Relaxed structures: AlAs/In0.5Al0.5As on AlAs(001)

Each layer is strained to the substrate's lattice, and an alloy is one quasirandom cell.

A superlattice of the two layers (Al36As48In12), relaxed in r2SCAN:
96
Lattice="8.0115 0 0 0 8.0115 0 0 0 35.2208" pbc="T T T"
Al 4.02 4.022 0.706
Al 7.997 4.023 0.675
Al 4.019 7.993 0.676
Al 7.998 7.993 0.668
As 1.995 4.025 2.089
As 6.017 4.009 2.121
As 2.001 7.991 2.077
As 6.011 8.007 2.107
Al 2 2 3.487
Al 6.012 1.999 3.521
Al 2 6.011 3.522
Al 6.011 6.011 3.53
As 0.009 2.001 4.925
As 3.997 2.002 4.921
As 0.002 6.01 4.941
As 4.003 6.009 4.937
Al 0.003 0.003 6.347
Al 4.003 0.003 6.346
Al 0.003 4.002 6.347
Al 4.003 4.002 6.346
As 2.001 0.001 7.762
As 6.01 0.002 7.759
As 2.003 4.005 7.765
As 6.009 4.004 7.762
Al 2 2 9.178
Al 6.011 2 9.178
Al 2.001 6.011 9.178
Al 6.012 6.011 9.178
As 0.001 2.001 10.598
As 4.005 1.994 10.585
As 0.002 6.011 10.602
As 4.004 6.017 10.589
Al 0.004 0.003 12.022
Al 4.003 0.003 12.017
Al 0.004 4.003 12.016
Al 4.002 4.003 11.984
As 2.005 0.009 13.448
As 6.007 0.003 13.433
As 2.021 3.998 13.419
As 5.991 4.004 13.403
Al 5.993 2.016 14.836
Al 2.02 5.998 14.837
Al 5.993 5.996 14.827
Al 2.02 2.016 14.87
As 7.994 2.09 16.229
As 8.008 5.923 16.199
As 4.026 2.001 16.305
As 4.011 6.012 16.273
Al 4.022 4.021 17.709
Al 7.991 4.021 17.713
Al 4.025 7.998 17.719
In 7.987 7.999 17.762
As 2.003 4.009 19.072
As 2.122 0.004 19.203
As 6.004 4.097 19.156
As 5.882 7.922 19.288
Al 5.973 5.969 20.736
In 2.048 2.048 20.775
In 5.972 2.043 20.769
In 2.043 5.97 20.777
As 7.895 6.003 22.209
As 0.003 1.999 22.341
As 4.13 5.89 22.331
As 4.011 2.109 22.465
Al 4.041 4.041 23.911
In 7.971 4.042 23.913
In 4.041 7.969 23.906
In 7.968 7.966 23.911
As 2.11 4.123 25.375
As 5.893 4.009 25.493
As 2.001 7.905 25.495
As 6.003 0.001 25.611
In 2.043 2.044 26.948
Al 2.04 5.974 26.946
Al 5.975 5.976 26.948
Al 5.972 2.039 26.951
As 0 5.884 28.293
As 7.903 2.119 28.409
As 4.01 6.003 28.421
As 4.121 2.005 28.535
In 7.972 7.972 29.848
Al 4.039 4.038 29.898
Al 7.975 4.042 29.884
Al 4.043 7.976 29.89
As 1.996 4.012 31.229
As 2.091 -0.001 31.311
As 6.011 4.128 31.359
As 5.916 7.894 31.44
In 2.017 2.028 32.903
In 5.996 2.025 32.902
In 2.016 5.988 32.914
Al 5.995 5.99 32.945
As 7.922 6.005 34.45
As 0 2.006 34.531
As 4.097 5.991 34.479
As 4.006 2.017 34.56
